Relaxed structures: amorphous SiO2/HfO2 with an oxide layer of 50% Nb and 50% Te

Each slab has the added oxide between SiO2 below and HfO2 above. Learned potentials melted, quenched and relaxed it. DFT then relaxed only its middle, for up to 12 steps.

A slab (Hf24Nb4O114Si24Te4), relaxed in r2SCAN:
170
Lattice="10.5 0 0 0 10.5 0 0 0 30" pbc="T T F"
O 1.002 2.716 5.331
O 2.104 0.169 5.394
O 9.487 4.816 5.449
O 2.278 7.878 5.353
O 1.642 5.239 5.46
O 3.65 2.209 5.596
O 10.461 9.365 5.656
Si 2.14 1.703 5.946
Si 0.465 4.179 5.873
Si 1.547 9.244 5.935
O 4.192 6.049 6.038
O 9.032 7.354 6.039
O 7.857 9.764 6.002
O 6.905 5.936 6.096
Si 2.596 6.413 6.058
O 5.622 3.816 6.195
Si 8.516 5.862 6.309
O 6.033 1.217 6.368
Si 4.952 2.414 6.544
Si 9.152 8.893 6.467
Si 5.515 5.344 6.711
Si 6.982 0.121 7.07
O 0.287 3.91 7.464
O 1.738 9.137 7.538
O 2.01 1.713 7.582
O 2.138 6.531 7.613
O 8.753 5.523 7.874
O 6.092 9.52 7.9
O 8.085 0.843 8.054
O 4.447 2.524 8.095
O 9.304 9.105 8.103
O 5.449 5.414 8.347
Si 2.284 7.912 8.435
O 3.814 0.083 8.462
Si 3.244 1.565 8.624
Si 9.769 4.477 8.564
O 3.886 8.082 8.684
Si 4.805 9.402 8.871
Si 8.902 10.345 9.06
O 8.798 3.493 9.436
O 0.254 5.118 9.726
O 1.383 7.893 9.751
O 10.224 0.26 9.948
O 2.821 1.913 10.138
O 7.81 10.181 10.277
O 5.14 9.225 10.459
Si 8.264 3.687 10.948
O 6.892 4.515 11.172
Si 0.33 5.129 11.332
Si 1.497 7.843 11.338
O 5.649 6.862 11.39
Si 0.089 0.062 11.534
O 7.99 2.196 11.486
Si 4.656 8.112 11.545
Si 7.814 0.602 11.605
Si 2.685 1.478 11.68
O 3.086 7.695 11.679
O 9.443 4.417 11.841
O 4.231 4.747 11.803
Si 5.721 5.343 11.876
O 0.559 6.642 11.886
O 0.83 9.189 11.919
O 3.67 0.235 11.976
O 1.11 1.229 11.968
O 1.599 4.363 11.996
O 9.192 0.158 12.415
O 6.435 0.39 12.366
O 3.242 2.562 12.72
Si 3.033 4.148 12.689
Si 4.979 10.466 12.892
O 5.002 8.827 13.004
O 6.049 5.408 13.515
O 4.815 0.624 14.334
O 3.139 4.622 14.25
O 7.402 1.658 14.8
Te 9.146 2.236 14.814
O 2.006 0.798 14.856
O 8.275 4.327 14.948
O 2.623 8.397 15.005
Nb 6.216 5.082 15.333
O 10.294 7.914 15.329
Te 8.35 9.38 15.501
O 9.511 0.427 15.689
Te 4.308 8.498 15.745
O 5.934 3.395 15.822
Hf 5.693 1.309 15.948
Nb 2.747 4.478 16.138
O 6.669 9.979 16.142
O 1.596 3.061 16.16
O 4.685 5.835 16.278
O 1.752 6.027 16.3
O 7.447 6.215 16.334
Nb 1.195 7.958 16.387
Nb 2.214 1.133 16.498
O 9.564 2.98 16.527
Te 9.09 5.125 16.534
O 3.915 2.329 16.641
O 4.102 10.252 16.615
O 1.276 9.872 17.003
O 8.765 8.883 17.24
O 3.549 7.955 17.465
O 8.299 4.352 18.084
O 3.239 4.495 18.098
O 5.892 1.199 18.212
O 0.738 1.362 18.28
O 0.536 7.92 18.261
O 8.691 1.088 18.424
O 0.483 4.408 18.407
Hf 9.988 10.018 18.401
O 5.704 4.524 18.52
Hf 4.61 6.271 18.506
O 5.808 8.028 18.46
O 3.356 0.966 18.722
Hf 4.462 2.813 18.744
Hf 9.731 2.857 18.712
Hf 4.529 9.734 18.72
O 2.958 6.415 19.658
Hf 1.751 4.672 19.84
O 8.364 9.621 19.843
Hf 7.196 1.057 19.854
Hf 7.167 4.673 19.922
O 8.195 6.374 19.872
O 3.126 9.236 19.924
Hf 1.844 1.202 20.015
Hf 1.602 7.917 19.969
Hf 7.175 8.016 19.976
O 8.239 2.893 20.14
O 2.969 2.971 20.13
O 0.559 9.895 20.235
O 5.792 9.925 20.335
O 0.462 2.746 20.427
O 5.709 2.663 20.376
O 5.654 6.279 20.375
O 0.563 6.247 20.51
O 6.877 1.046 22.045
O 6.88 4.552 22.047
O 1.63 1.05 22.057
O 1.633 4.547 22.063
O 1.63 8.042 22.056
O 6.879 8.044 22.051
O 4.351 1.038 22.245
O 9.606 1.048 22.246
O 9.605 8.046 22.245
O 4.356 4.541 22.254
O 9.607 4.545 22.251
O 4.354 8.039 22.251
Hf 0.224 2.796 22.545
Hf 5.467 2.79 22.529
Hf 0.225 6.295 22.542
Hf 5.473 6.291 22.539
Hf 0.222 9.795 22.536
Hf 5.468 9.791 22.534
Hf 2.886 1.037 23.641
Hf 8.133 1.045 23.63
Hf 2.889 4.538 23.647
Hf 8.134 4.545 23.633
Hf 2.886 8.037 23.642
Hf 8.137 8.045 23.633
O 1.594 2.79 24.02
O 6.842 2.797 23.996
O 1.594 6.297 24.018
O 6.844 6.296 24.012
O 1.595 9.794 24.008
O 6.842 9.801 24.003
O 4.038 2.785 24.064
O 9.282 2.794 24.066
O 4.038 6.287 24.069
O 9.284 6.297 24.06
O 4.037 9.787 24.067
O 9.283 9.795 24.059

A slab (Hf24Nb4O114Si24Te4), relaxed in r2SCAN:
170
Lattice="10.5 0 0 0 10.5 0 0 0 30" pbc="T T F"
O 3.56 4.599 5.272
O 1.228 3.155 5.474
O 6.222 5.467 5.526
O 5.62 2.829 5.598
O 1.014 5.761 5.625
O 0.452 0.403 5.869
Si 5.069 4.354 5.918
Si 2.032 4.522 5.923
O 8.871 6.285 5.939
O 6.392 0.08 5.983
O 6.923 8.059 6.047
O 0.21 8.219 6.129
Si 7.275 6.494 6.281
Si 0.953 1.858 6.436
Si 10.4 6.647 6.426
Si 6.131 1.59 6.55
Si 10.399 9.663 6.802
Si 7.186 9.444 6.862
O 2.431 1.623 7.045
O 8.786 9.761 6.972
O 7.603 1.926 7.109
O 10.278 2.245 7.49
O 4.848 4.446 7.525
O 2.263 4.556 7.535
O 5.017 1.381 7.703
O 8.531 4.134 7.865
O 7.056 6.276 7.872
Si 8.781 2.547 7.997
O 0.083 6.417 8.036
Si 3.51 1.493 8.237
O 0.661 9.747 8.247
O 6.623 9.384 8.397
Si 3.548 4.322 8.494
Si 7.683 5.137 8.803
O 3.064 0.186 9.046
O 3.448 2.837 9.142
O 8.634 2.096 9.521
Si 1.717 9.913 9.467
Si 10.305 6.133 9.608
O 6.56 4.44 9.697
O 3.541 5.336 9.706
O 8.739 5.832 9.799
Si 6.59 9.387 10.017
O 0.61 4.863 10.186
O 2.251 8.556 10.153
O 6.87 0.413 10.521
O 0.92 0.205 10.625
O 0.081 7.362 10.636
O 7.589 8.208 10.626
O 5.15 9.071 10.697
Si 7.887 1.612 10.861
O 0.453 2.643 11.345
Si 6.451 4.344 11.311
Si 1.507 7.718 11.336
Si 3.617 5.316 11.365
O 4.676 6.62 11.473
O 7.24 2.909 11.629
Si 1.004 4.134 11.584
O 9.065 0.875 11.714
Si 0.173 1.125 11.67
O 4.942 4.267 11.776
O 2.313 6.43 11.781
O 2.569 4.077 11.86
O 7.284 5.662 11.943
Si 7.54 7.292 11.993
Si 4.913 8.08 11.963
O 1.325 8.668 12.678
O 6.309 8.003 12.831
O 0.151 4.676 12.921
O 3.874 8.73 13.004
O 8.756 7.63 13.053
O 0.549 0.813 13.24
O 8.916 2.52 13.793
Si 2.466 8.858 13.806
Te 9.079 4.386 13.947
O 7.789 10.385 14.061
O 4.08 5.767 14.328
Te 4.717 0.367 14.434
Nb 9.598 0.804 14.438
O 2.824 10.36 14.493
Te 8.185 8.63 14.687
O 9.914 9.374 14.951
O 2.175 7.908 15.082
O 6.18 3.944 15.221
O 5.346 9.413 15.349
O 9.749 4.256 15.662
Nb 5.116 5.529 15.681
O 4.659 1.53 15.93
O 10.285 1.46 15.986
O 6.317 6.939 15.998
O 7.559 1.829 16.257
Nb 6.05 2.793 16.765
Nb 2.065 7.427 16.943
O 3.9 6.662 17.04
Hf 9.166 2.863 17.107
O 0.973 6.034 17.156
Hf 5.623 8.497 17.207
O 7.42 9.437 17.157
Te 2.223 0.091 17.294
O 4.742 4.268 17.297
O 3.553 9.221 17.432
O 1.078 9.05 17.538
O 7.505 4.034 17.653
O 9.017 1.42 18.648
O 6.101 1.788 18.584
O 10.14 3.7 18.593
Hf 7.445 0.07 18.836
O 5.918 6.888 18.776
O 2.291 0.996 18.908
Hf 4.109 5.545 18.948
O 2.364 6.884 18.999
O 5.684 9.51 18.989
O 9.342 6.314 19.128
O 2.634 4.188 19.312
Hf 0.751 5.267 19.328
Hf 7.478 5.363 19.322
O 5.574 4.443 19.812
O 7.917 9.088 20.139
O 0.539 8.991 20.344
Hf 2.227 2.431 20.442
Hf 9.505 2.502 20.393
Hf 6.001 2.599 20.476
O 7.905 3.804 20.469
Hf 9.444 7.849 20.517
Hf 5.713 8.113 20.505
Hf 2.312 8.14 20.606
O 0.614 3.815 20.78
O 4.181 6.554 20.836
O 3.987 9.112 20.805
O 7.564 1.259 20.87
O 4.137 1.855 20.89
O 0.594 1.306 20.965
O 0.685 6.507 20.977
O 7.496 6.619 20.967
O 2.357 2.473 22.593
O 5.86 2.476 22.59
O 9.351 2.479 22.594
O 2.373 7.722 22.586
O 5.867 7.725 22.586
O 9.359 7.727 22.593
O 2.366 5.195 22.786
O 5.866 5.197 22.788
O 9.366 5.2 22.796
O 2.362 10.447 22.782
O 5.866 10.45 22.781
O 9.364 10.449 22.785
Hf 0.613 1.063 23.075
Hf 4.114 1.064 23.071
Hf 7.614 1.068 23.073
Hf 0.618 6.31 23.076
Hf 4.117 6.313 23.072
Hf 7.614 6.316 23.078
Hf 2.364 3.726 24.178
Hf 5.862 3.727 24.178
Hf 9.361 3.728 24.183
Hf 2.368 8.975 24.171
Hf 5.867 8.978 24.171
Hf 9.365 8.979 24.176
O 0.608 2.431 24.549
O 4.113 2.433 24.545
O 0.623 7.681 24.543
O 4.121 7.683 24.544
O 7.607 2.434 24.551
O 0.618 4.873 24.608
O 4.112 4.876 24.604
O 7.612 4.878 24.608
O 7.611 7.686 24.55
O 0.616 10.122 24.602
O 4.115 10.126 24.596
O 7.617 10.128 24.599

A slab (Hf24Nb4O114Si24Te4), relaxed in r2SCAN:
170
Lattice="10.5 0 0 0 10.5 0 0 0 30" pbc="T T F"
O 8.038 7.598 5.305
O 9.515 9.741 5.328
O 1.297 8.131 5.391
O 1.614 5.299 5.508
O 1.598 0.231 5.555
O 8.597 4.931 5.691
O 2.584 2.646 5.805
O 6.602 9.758 5.784
Si 8.099 9.102 5.935
Si 0.568 9.525 5.888
Si 1.216 6.733 6.231
O 4.185 0.449 6.266
O 0.085 3.268 6.303
Si 1.607 3.85 6.313
Si 8.619 6.443 6.269
Si 2.69 1.112 6.388
O 10.165 6.702 6.671
Si 9.147 3.828 6.766
O 7.977 2.748 6.932
Si 5.559 10.349 6.924
O 8.351 9.051 7.547
O 0.426 9.484 7.514
O 7.773 6.522 7.642
O 2.138 6.81 7.566
O 6.371 1.012 7.671
O 2.039 4.202 7.831
O 2.243 1.185 7.957
O 9.152 0.88 8.132
Si 7.746 1.691 8.128
O 5.19 9.317 8.156
O 9.245 4.48 8.275
Si 9.56 9.828 8.302
Si 2.451 5.575 8.579
Si 8.066 5.465 8.822
O 4.051 5.562 8.825
O 6.657 4.666 8.902
Si 2.458 1 9.557
O 7.635 2.225 9.661
Si 5.267 4.948 9.693
Si 5.195 9.842 9.736
O 3.918 0.347 9.835
O 9.694 9.202 9.78
O 1.542 5.788 9.881
O 1.202 0.218 10.209
O 8.506 6.154 10.193
O 6.633 10.473 10.224
O 2.436 2.382 10.396
O 4.681 3.62 10.401
Si 7.624 1.123 10.864
O 5.621 5.982 10.875
O 4.933 8.72 10.89
Si 10.37 10.139 10.924
O 9.162 0.685 11.225
Si 3.394 3.266 11.326
Si 1.301 5.517 11.453
O 10.275 4.967 11.735
Si 8.931 5.903 11.73
O 2.471 4.49 11.882
O 7.074 1.724 12.251
O 1.413 6.919 12.253
O 0.337 9.374 12.265
Si 6.066 5.866 12.414
O 9.313 7.298 12.441
O 7.614 5.352 12.515
Si 5.181 8.738 12.495
O 4.012 2.578 12.663
Si 0.264 7.879 12.912
O 5.862 7.359 12.996
O 6.194 9.872 13.032
O 5.085 4.923 13.245
O 3.724 8.987 13.236
Si 4.664 3.498 13.862
Nb 6.5 1.047 13.964
O 6.044 2.836 14.406
O 0.393 7.889 14.496
O 4.715 0.706 14.758
Te 3.358 9.904 14.883
O 3.594 3.616 15.032
O 7.831 0.669 15.176
Te 7.059 8.066 15.82
O 4.528 8.863 15.896
O 3.424 6.036 16.012
O 8.661 7.169 16.3
O 9.82 2.073 16.451
Hf 0.145 7.671 16.473
O 5.875 6.865 16.602
O 2.141 8.476 16.57
O 9.901 9.706 16.628
Nb 3.463 4.121 16.879
Nb 8.788 0.573 16.968
Te 9.044 3.848 17.045
Nb 3.733 7.425 17.131
O 7.127 9.491 17.108
O 0.801 5.936 17.201
O 7.599 2.67 17.399
O 2.072 3.062 17.351
O 4.886 3.23 17.563
O 3.602 5.573 18.401
O 10.148 3.611 18.573
O 8.185 4.888 18.646
O 10.49 7.931 18.719
O 4.953 8.154 18.663
O 2.486 0.605 18.839
O 7.879 0.611 18.789
O 10.408 0.698 18.805
O 5.286 0.677 18.881
O 2.498 7.809 18.901
Hf 6.245 2.416 18.997
Hf 1.37 6.019 19.131
O 7.728 7.845 19.142
Hf 1.29 2.328 19.186
Te 6.56 6.038 19.219
Hf 1.189 9.549 19.248
Hf 6.44 9.511 19.227
O 2.028 4.179 19.679
O 5.89 4.303 19.676
Hf 3.812 0.731 20.434
Hf 9.128 4.179 20.434
O 10.265 5.928 20.416
Hf 9.195 7.77 20.441
Hf 9.108 0.778 20.479
O 4.701 2.538 20.484
Hf 3.935 4.502 20.464
Hf 3.863 7.875 20.484
O 7.677 2.513 20.667
O 10.235 2.496 20.729
O 5.104 6.285 20.714
O 10.274 9.518 20.722
O 5.035 9.524 20.796
O 2.277 2.079 20.936
O 7.733 5.955 20.86
O 2.552 6.205 20.945
O 2.417 9.48 20.888
O 7.718 9.633 20.912
O 3.589 0.767 22.562
O 8.839 0.767 22.567
O 3.587 4.267 22.564
O 8.839 4.266 22.568
O 3.589 7.767 22.561
O 8.841 7.765 22.567
O 1.06 0.767 22.755
O 6.311 0.767 22.759
O 1.059 4.268 22.759
O 6.309 4.265 22.758
O 1.06 7.767 22.758
O 6.313 7.766 22.758
Hf 2.175 2.518 23.046
Hf 2.174 6.018 23.045
Hf 7.426 6.015 23.049
Hf 2.176 9.517 23.044
Hf 7.427 9.516 23.048
Hf 7.426 2.517 23.051
Hf 4.839 0.765 24.148
Hf 10.092 0.765 24.15
Hf 4.838 4.264 24.149
Hf 4.839 7.765 24.146
Hf 10.089 4.266 24.153
Hf 10.09 7.766 24.151
O 3.544 2.518 24.521
O 8.795 2.518 24.526
O 3.543 6.021 24.52
O 8.793 6.018 24.525
O 3.545 9.52 24.518
O 8.795 9.519 24.524
O 0.737 2.515 24.572
O 5.986 2.516 24.576
O 0.736 6.017 24.573
O 5.984 6.014 24.571
O 0.738 9.517 24.571
O 5.986 9.515 24.571

A slab (Hf24Nb4O114Si24Te4), relaxed in r2SCAN:
170
Lattice="10.5 0 0 0 10.5 0 0 0 30" pbc="T T F"
O 6.117 7.909 5.349
O 3.55 8.438 5.288
O 8.722 7.001 5.521
O 0.806 8.001 5.482
O 2.307 5.9 5.729
O 5.354 0.035 5.947
Si 2.321 7.546 5.91
O 6.654 5.325 5.99
Si 4.986 8.916 5.974
Si 7.18 6.887 6.08
O 6.625 2.439 6.352
Si 10.06 7.42 6.386
O 7.717 10.283 6.816
Si 6.469 0.862 6.872
O 0.992 3.598 6.923
Si 6.401 3.985 6.933
Si 1.484 5.181 6.978
O 0.138 6.085 7.147
O 9.618 8.591 7.438
O 4.889 4.062 7.502
O 2.421 7.739 7.525
O 7.299 7.582 7.566
O 4.834 8.659 7.581
Si 8.091 9.01 7.803
O 7.447 4.266 8.132
O 2.571 5.163 8.203
Si 1.266 2.675 8.258
O 0.709 1.144 8.37
O 2.889 2.609 8.449
Si 3.432 8.661 8.375
O 2.777 10.134 8.368
O 6.251 1.048 8.497
Si 3.678 4.028 8.569
O 7.765 9.618 9.315
Si 1.59 0.14 9.351
O 0.669 3.48 9.548
Si 7.689 4.903 9.573
Si 6.712 0.28 9.84
O 8.92 5.913 9.766
O 3.856 8.007 9.78
O 6.318 5.617 10.044
O 4.088 4.262 10.08
O 0.911 9.411 10.198
O 2.247 1.011 10.52
O 8.072 3.713 10.596
O 5.439 10.145 10.612
O 7.166 1.403 10.929
Si 5.182 4.987 10.999
Si 0.663 3.538 11.16
Si 9.447 6.067 11.311
Si 3.677 7.577 11.323
O 9.985 7.577 11.336
O 2.095 7.268 11.391
Si 0.877 8.338 11.449
Si 7.184 2.867 11.63
O 0.146 4.994 11.622
O 10.17 2.36 11.694
O 4.49 6.236 11.766
O 2.115 3.161 11.879
O 5.801 3.739 11.855
Si 2.464 1.552 12.009
Si 4.9 10.229 12.148
O 4.088 8.82 12.301
O 3.937 1.031 12.442
O 8.266 5.891 12.408
O 9.167 0.198 12.75
O 1.359 0.955 13.046
Si 10.285 1.356 12.967
O 1.017 8.847 12.988
O 7.751 2.742 13.127
O 6.145 10.396 13.175
O 7.618 8.139 13.5
Nb 7.853 9.859 13.9
Nb 8.151 6.292 14.329
O 9.978 6.838 14.315
O 9.942 2.15 14.352
Si 8.599 3.063 14.474
O 8.995 4.586 14.71
O 6.359 5.375 14.734
Nb 0.75 8.248 14.778
O 9.678 9.36 14.904
Te 1.563 4.833 15.184
O 1.912 6.68 15.234
Te 5.343 3.922 15.448
O 3.464 4.478 15.381
O 2.15 9.337 15.53
O 7.683 2.621 15.706
O 7.528 10.182 15.758
O 7.979 7.394 15.963
O 0.831 4.448 16.82
O 0.083 8.083 16.845
Nb 8.827 8.909 16.77
Te 3.113 9.695 17.13
O 5.783 1.13 17.225
O 5.562 4.328 17.204
O 9.551 0.295 17.301
Hf 7.778 1.438 17.302
O 1.984 0.568 17.615
O 2.429 8.424 18.375
O 9.415 2.602 18.504
O 8.789 8.451 18.578
O 9.513 5.988 18.749
Hf 0.31 1.006 18.773
O 7.372 10.37 18.756
O 6.948 2.675 18.894
Hf 0.255 4.365 18.929
O 1.538 5.976 18.914
O 4.339 6.073 18.897
O 1.47 2.71 18.959
Hf 0.294 7.641 18.953
Hf 5.607 0.905 19.17
O 6.747 6.108 19.151
O 4.374 2.496 19.331
Hf 5.512 4.29 19.294
Te 5.496 7.626 19.279
O 4.111 10.159 19.41
O 0.516 9.616 19.543
Hf 8.255 2.586 20.445
Hf 2.882 6.079 20.419
Hf 8.344 6.059 20.432
Hf 2.507 9.472 20.387
Hf 8.429 9.569 20.393
O 9.423 0.882 20.455
Hf 2.765 2.765 20.481
O 9.401 4.269 20.566
O 4.057 4.43 20.744
O 4.127 7.823 20.652
O 1.87 0.891 20.839
O 9.434 7.739 20.759
O 6.805 8.041 20.766
O 6.774 0.918 20.944
O 6.838 4.278 20.899
O 1.519 4.386 20.874
O 1.571 7.704 20.877
O 2.727 9.591 22.546
O 2.724 2.601 22.552
O 7.973 2.599 22.551
O 2.725 6.09 22.551
O 7.973 6.096 22.55
O 7.979 9.593 22.55
O 0.194 2.594 22.741
O 5.444 2.595 22.745
O 0.195 6.093 22.742
O 5.446 6.093 22.747
O 0.199 9.594 22.749
O 5.45 9.592 22.739
Hf 1.311 0.845 23.031
Hf 6.562 0.846 23.027
Hf 1.314 4.345 23.033
Hf 6.563 4.344 23.033
Hf 1.314 7.842 23.029
Hf 6.566 7.843 23.032
Hf 3.976 2.594 24.138
Hf 9.225 2.594 24.136
Hf 3.976 6.092 24.139
Hf 9.227 6.093 24.136
Hf 3.979 9.591 24.131
Hf 9.226 9.593 24.138
O 2.679 0.846 24.502
O 7.927 0.847 24.503
O 2.68 4.351 24.512
O 7.931 4.351 24.509
O 2.683 7.844 24.501
O 7.933 7.846 24.508
O 5.121 0.841 24.552
O 10.37 0.845 24.56
O 5.125 4.34 24.563
O 10.374 4.341 24.559
O 5.126 7.845 24.559
O 10.376 7.841 24.559

A slab (Hf24Nb4O114Si24Te4), relaxed in r2SCAN:
170
Lattice="10.5 0 0 0 10.5 0 0 0 30" pbc="T T F"
O 10.174 3.996 5.243
O 0.719 6.55 5.311
O 10.313 9.225 5.403
O 7.575 3.194 5.545
O 9.475 1.37 5.634
O 2.319 4.42 5.621
O 6.128 1.006 5.721
O 4.923 3.544 5.895
Si 0.816 5 5.875
Si 9.132 2.937 5.951
Si 0.765 8.012 6.014
O 2.261 8.677 6.074
Si 6.217 2.586 6.222
O 4.152 6.164 6.163
Si 10.264 0.127 6.288
O 5.412 8.695 6.297
Si 3.755 4.588 6.394
O 3.888 0.28 6.474
O 1.303 0.606 6.504
Si 5.433 10.312 6.615
Si 2.505 10.096 6.876
Si 4.936 7.294 7.04
O 0.504 5.069 7.473
O 6.242 6.45 7.487
O 9.269 3.171 7.555
O 0.287 7.834 7.559
O 6.409 2.52 7.847
O 9.679 10.195 7.75
O 8.171 8.088 7.908
O 3.454 4.271 7.958
O 6.099 10.469 8.098
Si 9.75 4.507 8.34
O 4.032 7.667 8.344
Si 9.619 8.668 8.308
O 8.523 5.543 8.466
Si 7.463 6.754 8.48
O 2.544 9.824 8.469
Si 6.594 1.3 8.908
Si 3.28 8.646 9.412
Si 3.188 4.351 9.533
O 7.89 1.396 9.835
O 10.211 3.975 9.776
O 5.302 1.495 9.899
O 9.835 8.948 9.867
O 2.957 2.811 10.037
O 1.936 5.277 9.95
O 7.373 6.942 10.112
O 4.479 4.925 10.364
O 2.144 7.98 10.371
O 4.489 8.942 10.494
O 10.068 6.385 10.648
Si 0.505 5.038 10.692
Si 4.096 1.995 10.829
Si 8.585 6.831 11.235
Si 8.187 1.557 11.443
Si 9.728 9.402 11.418
O 9.341 0.449 11.688
O 3.656 0.797 11.835
O 8.393 3.096 11.897
O 4.801 2.91 11.995
Si 1.791 8.089 11.984
O 8.676 8.284 11.977
O 0.787 4.353 12.118
Si 4.607 8.424 12.055
O 0.647 9.202 12.138
O 5.088 6.861 12.187
Nb 4.824 4.939 12.255
O 8.284 5.703 12.309
O 6.945 1.099 12.363
O 1.345 6.725 12.722
O 3.141 8.524 12.734
Nb 5.227 0.837 13.024
Si 8.002 4.269 12.993
O 5.48 9.434 12.97
O 6.365 4.454 13.22
O 3.199 4.936 13.183
Si 1.548 5.208 13.284
O 8.768 4.091 14.358
O 5.165 1.497 14.653
O 0.952 4.836 14.685
O 0.977 8.729 15.362
O 9.589 6.46 15.735
O 10.348 2.488 15.959
Nb 9.909 4.498 15.966
Te 4.563 6.315 16.028
O 3.412 0.22 16.126
Te 10.087 8.096 16.443
O 3.047 5.439 16.618
O 5.562 3.438 16.72
O 3.957 7.964 16.7
Hf 4.672 1.669 16.775
Hf 2.442 9.296 16.832
Te 9.55 1.22 17.007
O 2.875 2.763 17.055
O 8.423 4.182 17.112
O 5.976 6.083 17.228
O 0.633 0.234 17.315
O 6.29 0.67 17.388
O 0.648 4.605 17.388
O 0.998 7.618 17.619
Nb 2.407 4.164 18.064
Hf 6.685 4.249 18.067
O 9.79 1.804 18.83
O 2.487 9.744 18.837
O 4.531 1.745 18.953
O 4.013 4.851 18.951
O 9.46 6.346 19.084
O 7.554 9.248 19.063
Hf 6.211 0.627 19.344
O 7.198 2.594 19.375
O 5.072 9.314 19.401
Hf 0.993 0.574 19.514
O 1.959 2.577 19.516
Te 6.249 7.753 19.477
O 10.409 9.268 19.516
Hf 0.67 7.225 19.614
O 6.902 5.328 19.822
O 1.7 5.428 19.794
Hf 3.568 2.181 20.688
Hf 8.729 2.225 20.662
Hf 3.474 5.763 20.687
Hf 8.566 5.82 20.735
O 2.347 7.677 20.739
Hf 3.471 9.345 20.684
Hf 8.804 9.334 20.726
O 7.607 0.522 20.887
O 2.298 0.486 21.036
O 4.816 7.393 21.022
O 7.438 7.691 21.003
O 9.508 4.033 21.134
O 4.833 0.574 21.217
O 10.1 0.683 21.153
O 4.35 3.987 21.291
O 9.964 7.478 21.291
O 3.522 2.289 22.863
O 8.773 2.291 22.868
O 3.514 5.774 22.866
O 8.764 5.775 22.868
O 3.521 9.278 22.865
O 8.773 9.278 22.866
O 0.797 2.28 23.058
O 6.048 2.284 23.06
O 0.79 5.777 23.062
O 6.04 5.783 23.067
O 0.797 9.275 23.054
O 6.043 9.28 23.061
Hf 4.932 0.533 23.349
Hf 10.183 0.527 23.348
Hf 4.926 4.031 23.353
Hf 10.173 4.027 23.353
Hf 4.926 7.53 23.353
Hf 10.178 7.526 23.35
Hf 2.264 2.28 24.445
Hf 2.259 5.775 24.449
Hf 2.263 9.275 24.445
Hf 7.513 9.28 24.447
Hf 7.515 2.283 24.45
Hf 7.51 5.78 24.453
O 3.555 0.532 24.814
O 8.806 0.532 24.814
O 3.55 4.029 24.824
O 8.8 4.031 24.829
O 3.551 7.528 24.82
O 8.803 7.528 24.819
O 1.116 0.525 24.873
O 6.366 0.531 24.876
O 1.109 4.027 24.879
O 6.359 4.031 24.882
O 1.112 7.528 24.878
O 6.362 7.535 24.883
